Relaxed structures from a DFT study of Pd on Rh's site at the 1/2⟨110⟩ 60° dislocation in Rh (Fm-3m)

They can include metastable forms and reference structures, such as a clean host or a free molecule. Learned potentials proposed many of the starting structures, and made any amorphous part.

The defect in the dipole's cell (PdRh629), relaxed in PBEsol with the first 426 atoms held:
630
Lattice="40.6923 0 -0.6684 1.2043 26.2167 0.6924 0 0 8.0214" pbc="T T T"
Rh 39.639 9.877 -0.299
Rh 22.783 5.244 -0.15
Rh 38.204 7.618 -0.202
Rh 35.098 9.699 -0.171
Rh 36.579 11.949 -0.233
Rh 33.828 0.95 -0.06
Rh 30.61 3.037 -0.112
Rh 35.337 3.162 -0.056
Rh 27.461 5.187 -0.125
Rh 32.133 5.243 -0.098
Rh 36.815 5.379 -0.078
Rh 24.398 7.395 -0.107
Rh 29.011 7.377 -0.102
Rh 19.806 7.525 -0.113
Rh 33.62 7.463 -0.122
Rh 25.966 9.565 -0.075
Rh 30.534 9.587 -0.102
Rh 21.406 9.667 -0.066
Rh 32.038 11.811 -0.119
Rh 38.6 1.124 0.007
Rh 40.088 3.338 0.003
Rh 2.021 7.829 0.24
Rh 0.868 5.543 0.703
Rh 36.815 22.917 0.705
Rh 38.303 25.131 0.701
Rh 2.701 1.299 0.774
Rh 40.088 20.876 0.786
Rh 41.566 23.092 0.764
Rh 7.524 1.367 0.937
Rh 4.237 3.482 0.891
Rh 40.325 14.306 0.942
Rh 38.699 18.637 0.91
Rh 12.33 1.321 1.006
Rh 9.119 3.534 1.036
Rh 40.47 7.722 1.049
Rh 38.845 12.043 1.031
Rh 37.264 16.377 1.008
Rh 13.991 3.427 1.091
Rh 5.761 5.64 1.101
Rh 37.373 9.78 1.11
Rh 35.793 14.118 1.095
Rh 25.124 5.201 1.198
Rh 29.797 5.202 1.227
Rh 20.435 5.313 1.179
Rh 34.471 5.305 1.249
Rh 15.682 5.508 1.171
Rh 10.679 5.668 1.161
Rh 22.096 7.448 1.227
Rh 26.704 7.371 1.234
Rh 31.317 7.41 1.23
Rh 35.918 7.533 1.186
Rh 17.535 7.624 1.223
Rh 13.092 7.872 1.235
Rh 32.817 9.634 1.207
Rh 34.31 11.87 1.167
Rh 36.211 1.033 1.312
Rh 32.972 3.09 1.255
Rh 37.709 3.246 1.306
Rh 39.172 5.462 1.281
Rh 8.712 7.89 1.279
Rh 23.683 9.601 1.267
Rh 28.251 9.561 1.252
Rh 19.139 9.757 1.275
Rh 14.644 9.988 1.295
Rh 10.167 10.113 1.344
Rh 16.198 12.118 1.341
Rh 4.257 7.856 1.431
Rh 5.706 10.07 1.444
Rh 7.198 12.293 1.428
Rh 11.697 12.292 1.371
Rh 13.247 14.443 1.402
Rh 8.709 14.504 1.432
Rh 14.805 16.59 1.442
Rh 2.382 25.305 1.436
Rh 2.685 12.212 1.54
Rh 4.172 14.444 1.496
Rh 1.112 16.556 1.548
Rh 5.676 16.668 1.478
Rh 10.244 16.691 1.451
Rh 2.59 18.792 1.498
Rh 7.199 18.879 1.478
Rh 11.812 18.861 1.483
Rh 4.077 21.012 1.474
Rh 13.427 21.012 1.526
Rh 8.749 21.069 1.501
Rh 5.6 23.218 1.488
Rh 7.151 25.407 1.544
Rh 1.209 9.975 1.613
Rh 15.054 23.141 1.586
Rh 10.326 23.24 1.551
Rh 11.919 25.398 1.622
Rh 35.906 25.035 1.999
Rh 0.304 1.219 2.051
Rh 1.797 3.434 2.077
Rh 37.731 20.793 2.1
Rh 39.194 23.009 2.075
Rh 40.692 25.222 2.07
Rh 5.11 1.342 2.204
Rh 40.986 18.722 2.196
Rh 9.931 1.367 2.315
Rh 6.673 3.512 2.323
Rh 3.327 5.594 2.303
Rh 41.111 12.137 2.288
Rh 39.531 16.474 2.272
Rh 36.434 18.532 2.334
Rh 14.732 1.227 2.363
Rh 16.392 3.313 2.441
Rh 11.568 3.517 2.406
Rh 39.639 9.877 2.374
Rh 36.579 11.949 2.441
Rh 38.059 14.212 2.351
Rh 22.783 5.244 2.524
Rh 27.461 5.187 2.549
Rh 18.073 5.403 2.511
Rh 13.223 5.612 2.504
Rh 8.193 5.663 2.482
Rh 38.204 7.618 2.472
Rh 35.098 9.699 2.502
Rh 33.828 0.95 2.613
Rh 30.61 3.037 2.562
Rh 35.337 3.162 2.617
Rh 32.133 5.243 2.576
Rh 36.815 5.379 2.596
Rh 24.398 7.395 2.567
Rh 29.011 7.377 2.572
Rh 19.806 7.525 2.561
Rh 33.62 7.463 2.552
Rh 15.296 7.746 2.563
Rh 10.905 7.923 2.589
Rh 25.966 9.565 2.599
Rh 30.534 9.587 2.572
Rh 21.406 9.667 2.608
Rh 16.886 9.868 2.619
Rh 32.038 11.811 2.554
Rh 38.6 1.124 2.681
Rh 40.088 3.338 2.677
Rh 6.492 7.859 2.666
Rh 7.936 10.096 2.723
Rh 12.404 10.082 2.652
Rh 18.446 12.002 2.666
Rh 13.949 12.223 2.691
Rh 9.446 12.31 2.731
Rh 15.511 14.36 2.73
Rh 4.946 12.263 2.812
Rh 6.442 14.485 2.795
Rh 10.978 14.492 2.751
Rh 3.393 16.621 2.843
Rh 7.96 16.694 2.798
Rh 12.528 16.655 2.783
Rh 4.893 18.845 2.82
Rh 14.114 18.809 2.823
Rh 9.506 18.885 2.816
Rh 1.739 20.95 2.801
Rh 6.413 21.054 2.822
Rh 3.238 23.165 2.794
Rh 4.764 25.371 2.82
Rh 2.021 7.829 2.913
Rh 3.464 10.04 2.855
Rh 1.901 14.385 2.884
Rh 11.086 21.055 2.852
Rh 7.963 23.243 2.859
Rh 12.687 23.206 2.908
Rh 9.538 25.418 2.928
Rh 14.3 25.339 2.979
Rh 2.701 1.299 3.447
Rh 0.868 5.543 3.376
Rh 36.815 22.917 3.379
Rh 41.566 23.092 3.438
Rh 38.303 25.131 3.375
Rh 40.088 20.876 3.459
Rh 7.524 1.367 3.611
Rh 4.237 3.482 3.565
Rh 40.325 14.306 3.616
Rh 38.699 18.637 3.584
Rh 12.33 1.321 3.679
Rh 9.119 3.534 3.71
Rh 40.47 7.722 3.722
Rh 38.845 12.043 3.705
Rh 37.264 16.377 3.682
Rh 13.991 3.427 3.765
Rh 15.682 5.508 3.845
Rh 5.761 5.64 3.775
Rh 10.679 5.668 3.835
Rh 37.373 9.78 3.784
Rh 34.31 11.87 3.84
Rh 35.793 14.118 3.769
Rh 32.972 3.09 3.929
Rh 25.124 5.201 3.871
Rh 29.797 5.202 3.901
Rh 20.435 5.313 3.852
Rh 34.471 5.305 3.923
Rh 22.096 7.448 3.901
Rh 26.704 7.371 3.908
Rh 31.317 7.41 3.904
Rh 35.918 7.533 3.86
Rh 17.535 7.624 3.897
Rh 13.092 7.872 3.909
Rh 23.683 9.601 3.941
Rh 28.251 9.561 3.926
Rh 32.817 9.634 3.881
Rh 19.139 9.757 3.949
Rh 36.211 1.033 3.985
Rh 37.709 3.246 3.98
Rh 39.172 5.462 3.955
Rh 8.712 7.89 3.953
Rh 14.644 9.988 3.969
Rh 10.167 10.113 4.018
Rh 16.198 12.118 4.015
Rh 11.697 12.292 4.044
Rh 4.257 7.856 4.105
Rh 5.706 10.07 4.117
Rh 7.198 12.293 4.102
Rh 13.247 14.443 4.076
Rh 8.709 14.504 4.106
Rh 14.805 16.59 4.116
Rh 10.244 16.691 4.125
Rh 4.077 21.012 4.148
Rh 2.382 25.305 4.11
Rh 2.685 12.212 4.213
Rh 4.172 14.444 4.17
Rh 1.112 16.556 4.222
Rh 5.676 16.668 4.152
Rh 2.59 18.792 4.172
Rh 7.199 18.879 4.152
Rh 11.812 18.861 4.156
Rh 13.427 21.012 4.2
Rh 8.749 21.069 4.175
Rh 5.6 23.218 4.161
Rh 10.326 23.24 4.225
Rh 7.151 25.407 4.217
Rh 1.209 9.975 4.286
Rh 15.054 23.141 4.26
Rh 11.919 25.398 4.295
Rh 0.304 1.219 4.725
Rh 39.194 23.009 4.749
Rh 35.906 25.035 4.672
Rh 40.692 25.222 4.744
Rh 1.797 3.434 4.751
Rh 37.731 20.793 4.774
Rh 5.11 1.342 4.877
Rh 39.531 16.474 4.946
Rh 40.986 18.722 4.87
Rh 14.732 1.227 5.036
Rh 9.931 1.367 4.989
Rh 6.672 3.512 4.996
Rh 3.327 5.594 4.977
Rh 39.639 9.877 5.048
Rh 41.111 12.137 4.962
Rh 38.059 14.212 5.025
Rh 36.434 18.532 5.008
Rh 16.392 3.313 5.115
Rh 11.568 3.517 5.079
Rh 38.204 7.618 5.146
Rh 36.579 11.949 5.114
Rh 30.61 3.037 5.236
Rh 22.783 5.244 5.198
Rh 27.461 5.187 5.223
Rh 32.133 5.243 5.25
Rh 18.073 5.403 5.184
Rh 13.223 5.612 5.177
Rh 8.193 5.663 5.156
Rh 24.398 7.395 5.241
Rh 29.011 7.377 5.246
Rh 19.806 7.525 5.234
Rh 33.62 7.463 5.226
Rh 15.296 7.746 5.237
Rh 30.534 9.587 5.246
Rh 35.098 9.699 5.176
Rh 32.038 11.811 5.228
Rh 33.828 0.95 5.287
Rh 35.337 3.162 5.291
Rh 40.088 3.338 5.35
Rh 36.815 5.379 5.27
Rh 6.492 7.859 5.34
Rh 10.905 7.923 5.263
Rh 25.966 9.565 5.272
Rh 21.406 9.667 5.282
Rh 16.886 9.868 5.293
Rh 12.404 10.082 5.325
Rh 18.446 12.002 5.34
Rh 38.6 1.124 5.354
Rh 7.936 10.096 5.397
Rh 13.949 12.223 5.365
Rh 9.446 12.31 5.404
Rh 15.511 14.36 5.403
Rh 10.978 14.492 5.425
Rh 3.464 10.04 5.529
Rh 4.946 12.263 5.486
Rh 6.442 14.485 5.469
Rh 3.393 16.621 5.517
Rh 7.96 16.694 5.472
Rh 12.528 16.655 5.456
Rh 4.893 18.845 5.494
Rh 14.114 18.809 5.497
Rh 9.506 18.885 5.49
Rh 1.739 20.95 5.475
Rh 6.413 21.054 5.496
Rh 11.086 21.055 5.526
Rh 3.238 23.165 5.468
Rh 7.963 23.243 5.533
Rh 4.764 25.371 5.494
Rh 2.021 7.829 5.587
Rh 1.901 14.385 5.557
Rh 12.687 23.206 5.582
Rh 9.538 25.418 5.602
Rh 14.3 25.339 5.653
Rh 0.868 5.543 6.05
Rh 38.303 25.131 6.049
Rh 2.701 1.299 6.121
Rh 40.088 20.876 6.133
Rh 36.815 22.917 6.052
Rh 41.566 23.092 6.112
Rh 4.237 3.482 6.239
Rh 7.524 1.367 6.284
Rh 40.325 14.306 6.29
Rh 38.699 18.637 6.258
Rh 12.33 1.321 6.353
Rh 13.991 3.427 6.438
Rh 9.119 3.534 6.383
Rh 5.761 5.64 6.449
Rh 40.47 7.722 6.396
Rh 38.845 12.043 6.378
Rh 35.793 14.118 6.442
Rh 37.264 16.377 6.356
Rh 25.124 5.201 6.545
Rh 20.435 5.313 6.526
Rh 15.682 5.508 6.518
Rh 10.679 5.668 6.509
Rh 35.918 7.533 6.533
Rh 37.373 9.78 6.457
Rh 34.31 11.87 6.514
Rh 32.972 3.09 6.603
Rh 29.797 5.202 6.575
Rh 34.471 5.305 6.596
Rh 39.172 5.462 6.629
Rh 22.096 7.448 6.574
Rh 26.704 7.371 6.581
Rh 31.317 7.41 6.577
Rh 17.535 7.624 6.571
Rh 8.712 7.89 6.627
Rh 13.092 7.872 6.583
Rh 23.683 9.601 6.614
Rh 28.251 9.561 6.599
Rh 32.817 9.634 6.554
Rh 19.139 9.757 6.622
Rh 14.644 9.988 6.643
Rh 36.211 1.033 6.659
Rh 37.709 3.246 6.654
Rh 10.167 10.113 6.691
Rh 16.198 12.118 6.689
Rh 11.697 12.292 6.718
Rh 4.257 7.856 6.778
Rh 5.706 10.071 6.791
Rh 7.198 12.293 6.775
Rh 4.172 14.444 6.843
Rh 13.247 14.443 6.75
Rh 8.709 14.504 6.78
Rh 14.805 16.59 6.79
Rh 5.676 16.668 6.826
Rh 10.244 16.691 6.799
Rh 2.59 18.792 6.846
Rh 7.199 18.879 6.826
Rh 11.812 18.861 6.83
Rh 4.077 21.012 6.821
Rh 8.749 21.069 6.848
Rh 5.6 23.218 6.835
Rh 2.382 25.305 6.784
Rh 2.685 12.212 6.887
Rh 1.112 16.556 6.895
Rh 13.427 21.012 6.874
Rh 15.054 23.141 6.934
Rh 10.326 23.24 6.898
Rh 7.151 25.407 6.891
Rh 1.209 9.975 6.96
Rh 11.919 25.398 6.969
Rh 35.906 25.035 7.346
Rh 0.304 1.219 7.398
Rh 1.797 3.434 7.424
Rh 37.731 20.793 7.447
Rh 39.194 23.009 7.422
Rh 40.692 25.222 7.417
Rh 40.986 18.722 7.544
Rh 5.11 1.342 7.551
Rh 41.111 12.137 7.635
Rh 39.531 16.474 7.62
Rh 14.732 1.227 7.71
Rh 9.931 1.367 7.662
Rh 6.672 3.512 7.67
Rh 3.327 5.594 7.651
Rh 38.059 14.212 7.698
Rh 36.434 18.532 7.681
Rh 16.392 3.313 7.788
Rh 11.568 3.517 7.753
Rh 8.193 5.663 7.829
Rh 18.073 5.403 7.858
Rh 13.223 5.612 7.851
Rh 15.296 7.746 7.911
Rh 10.905 7.924 7.936
Rh 6.492 7.859 8.014
Rh 16.886 9.868 7.967
Rh 12.404 10.082 7.999
Rh 18.446 12.002 8.014
Rh 13.949 12.223 8.038
Rh 7.936 10.096 8.07
Rh 9.446 12.31 8.078
Rh 15.511 14.36 8.078
Rh 6.442 14.485 8.143
Rh 10.978 14.492 8.1
Rh 7.96 16.694 8.146
Rh 12.528 16.655 8.131
Rh 1.739 20.95 8.149
Rh 3.238 23.165 8.142
Rh 3.464 10.04 8.202
Rh 4.946 12.263 8.16
Rh 1.901 14.385 8.232
Rh 3.393 16.621 8.191
Rh 4.893 18.845 8.168
Rh 14.114 18.809 8.171
Rh 9.506 18.885 8.164
Rh 6.413 21.054 8.171
Rh 11.086 21.055 8.2
Rh 7.963 23.243 8.207
Rh 4.764 25.371 8.168
Rh 12.687 23.206 8.256
Rh 14.3 25.339 8.327
Rh 9.538 25.418 8.276
Rh 19.521 1.012 -0.283
Rh 29.054 0.844 -0.168
Rh 24.289 0.857 -0.245
Rh 25.884 3.015 -0.175
Rh 21.156 3.116 -0.21
Rh 33.527 14.041 -0.163
Rh 27.503 11.748 -0.057
Rh 29.016 13.958 -0.052
Rh 22.964 11.813 -0.027
Rh 24.515 13.961 0.005
Rh 26.049 16.135 0.033
Rh 23.138 18.394 0.138
Rh 27.508 18.361 0.096
Pd 25.484 20.581 0.211
Rh 30.454 20.612 0.276
Rh 27.111 22.731 0.346
Rh 22.215 22.834 0.282
Rh 23.874 24.938 0.37
Rh 28.685 24.887 0.44
Rh 31.974 22.773 0.485
Rh 33.51 24.956 0.603
Rh 35.343 20.712 0.673
Rh 17.129 1.119 1.04
Rh 26.67 0.836 1.122
Rh 21.908 0.919 1.071
Rh 23.523 3.049 1.142
Rh 18.78 3.207 1.115
Rh 34.192 18.426 1.137
Rh 31.445 0.885 1.229
Rh 28.247 3.011 1.19
Rh 31.267 13.99 1.238
Rh 32.749 16.213 1.195
Rh 25.234 11.762 1.298
Rh 29.77 11.769 1.254
Rh 20.7 11.896 1.319
Rh 26.767 13.939 1.319
Rh 28.28 16.154 1.327
Rh 22.263 14.034 1.358
Rh 17.766 14.255 1.383
Rh 23.809 16.169 1.398
Rh 19.329 16.391 1.43
Rh 29.725 18.391 1.381
Rh 25.322 18.3 1.462
Rh 20.924 18.516 1.484
Rh 16.406 18.731 1.489
Rh 22.928 20.644 1.548
Rh 18.129 20.854 1.539
Rh 28.036 20.589 1.574
Rh 19.811 22.948 1.608
Rh 32.885 20.661 1.746
Rh 29.54 22.744 1.731
Rh 24.621 22.751 1.654
Rh 26.275 24.885 1.736
Rh 21.472 25.034 1.687
Rh 16.685 25.248 1.658
Rh 31.101 24.914 1.847
Rh 34.413 22.821 1.973
Rh 24.289 0.857 2.429
Rh 19.521 1.012 2.391
Rh 35.004 16.279 2.438
Rh 29.058 0.847 2.507
Rh 25.884 3.015 2.499
Rh 21.155 3.117 2.463
Rh 33.527 14.041 2.511
Rh 27.503 11.748 2.617
Rh 22.964 11.813 2.647
Rh 29.016 13.959 2.622
Rh 30.509 16.182 2.606
Rh 31.958 18.397 2.618
Rh 24.515 13.961 2.679
Rh 20.015 14.141 2.709
Rh 26.049 16.132 2.706
Rh 21.571 16.272 2.754
Rh 17.074 16.499 2.775
Rh 23.132 18.389 2.811
Rh 27.507 18.364 2.769
Rh 18.68 18.633 2.825
Rh 25.518 20.586 2.903
Rh 30.45 20.614 2.949
Rh 20.514 20.752 2.879
Rh 15.771 20.942 2.871
Rh 17.426 23.051 2.935
Rh 27.083 22.713 3.011
Rh 22.208 22.834 2.959
Rh 23.875 24.935 3.043
Rh 19.076 25.143 3.009
Rh 28.683 24.885 3.115
Rh 31.972 22.774 3.158
Rh 35.343 20.711 3.347
Rh 33.508 24.955 3.277
Rh 21.91 0.915 3.744
Rh 17.128 1.119 3.714
Rh 26.671 0.835 3.796
Rh 23.522 3.05 3.816
Rh 18.78 3.207 3.788
Rh 34.191 18.426 3.811
Rh 31.445 0.884 3.903
Rh 28.246 3.012 3.864
Rh 29.77 11.769 3.928
Rh 31.267 13.99 3.911
Rh 32.749 16.213 3.868
Rh 25.234 11.763 3.972
Rh 20.7 11.897 3.993
Rh 26.766 13.944 3.993
Rh 22.263 14.035 4.032
Rh 28.279 16.156 4
Rh 17.767 14.256 4.057
Rh 23.81 16.172 4.071
Rh 19.329 16.391 4.104
Rh 25.318 18.318 4.128
Rh 29.725 18.393 4.056
Rh 20.924 18.515 4.158
Rh 16.408 18.732 4.162
Rh 22.972 20.647 4.217
Rh 28.013 20.589 4.242
Rh 18.135 20.854 4.212
Rh 24.635 22.737 4.319
Rh 19.811 22.949 4.282
Rh 16.685 25.248 4.332
Rh 32.876 20.66 4.418
Rh 29.535 22.74 4.403
Rh 26.279 24.885 4.41
Rh 21.47 25.036 4.359
Rh 31.097 24.912 4.521
Rh 34.412 22.819 4.646
Rh 24.29 0.858 5.102
Rh 19.521 1.012 5.065
Rh 21.156 3.117 5.137
Rh 35.004 16.279 5.111
Rh 29.057 0.847 5.18
Rh 25.884 3.015 5.173
Rh 33.527 14.041 5.184
Rh 27.503 11.748 5.291
Rh 22.964 11.813 5.321
Rh 29.016 13.959 5.295
Rh 30.509 16.181 5.279
Rh 31.958 18.396 5.291
Rh 24.515 13.961 5.353
Rh 20.015 14.141 5.383
Rh 26.049 16.133 5.38
Rh 21.571 16.272 5.428
Rh 17.074 16.499 5.449
Rh 27.507 18.363 5.444
Rh 23.131 18.389 5.487
Rh 18.68 18.633 5.499
Rh 25.514 20.574 5.541
Rh 15.772 20.942 5.545
Rh 30.451 20.613 5.625
Rh 20.513 20.753 5.55
Rh 22.209 22.836 5.629
Rh 17.426 23.052 5.608
Rh 27.078 22.708 5.696
Rh 23.875 24.936 5.717
Rh 19.076 25.143 5.682
Rh 31.974 22.773 5.833
Rh 28.682 24.884 5.787
Rh 35.345 20.711 6.021
Rh 33.509 24.955 5.95
Rh 21.907 0.92 6.417
Rh 17.129 1.119 6.388
Rh 26.67 0.836 6.469
Rh 23.523 3.049 6.489
Rh 28.247 3.012 6.538
Rh 18.779 3.208 6.462
Rh 32.749 16.213 6.542
Rh 34.192 18.426 6.484
Rh 31.445 0.884 6.577
Rh 25.234 11.762 6.645
Rh 29.77 11.769 6.602
Rh 31.267 13.99 6.585
Rh 20.7 11.897 6.667
Rh 26.767 13.939 6.666
Rh 22.263 14.034 6.706
Rh 17.766 14.255 6.731
Rh 23.809 16.169 6.744
Rh 28.279 16.153 6.674
Rh 29.726 18.389 6.728
Rh 19.329 16.391 6.778
Rh 25.319 18.303 6.796
Rh 20.924 18.517 6.833
Rh 16.407 18.731 6.836
Rh 22.922 20.643 6.885
Rh 28.036 20.584 6.911
Rh 18.129 20.854 6.886
Rh 24.619 22.754 6.982
Rh 19.811 22.948 6.955
Rh 21.472 25.034 7.033
Rh 16.685 25.248 7.006
Rh 32.887 20.66 7.093
Rh 29.539 22.741 7.076
Rh 26.273 24.882 7.084
Rh 31.101 24.913 7.194
Rh 34.414 22.821 7.32
Rh 35.004 16.279 7.785
Rh 30.509 16.181 7.954
Rh 31.958 18.397 7.965
Rh 20.015 14.141 8.056
Rh 21.572 16.273 8.102
Rh 17.074 16.5 8.122
Rh 18.68 18.634 8.173
Rh 20.507 20.753 8.226
Rh 15.773 20.943 8.219
Rh 17.427 23.052 8.282
Rh 19.076 25.143 8.356
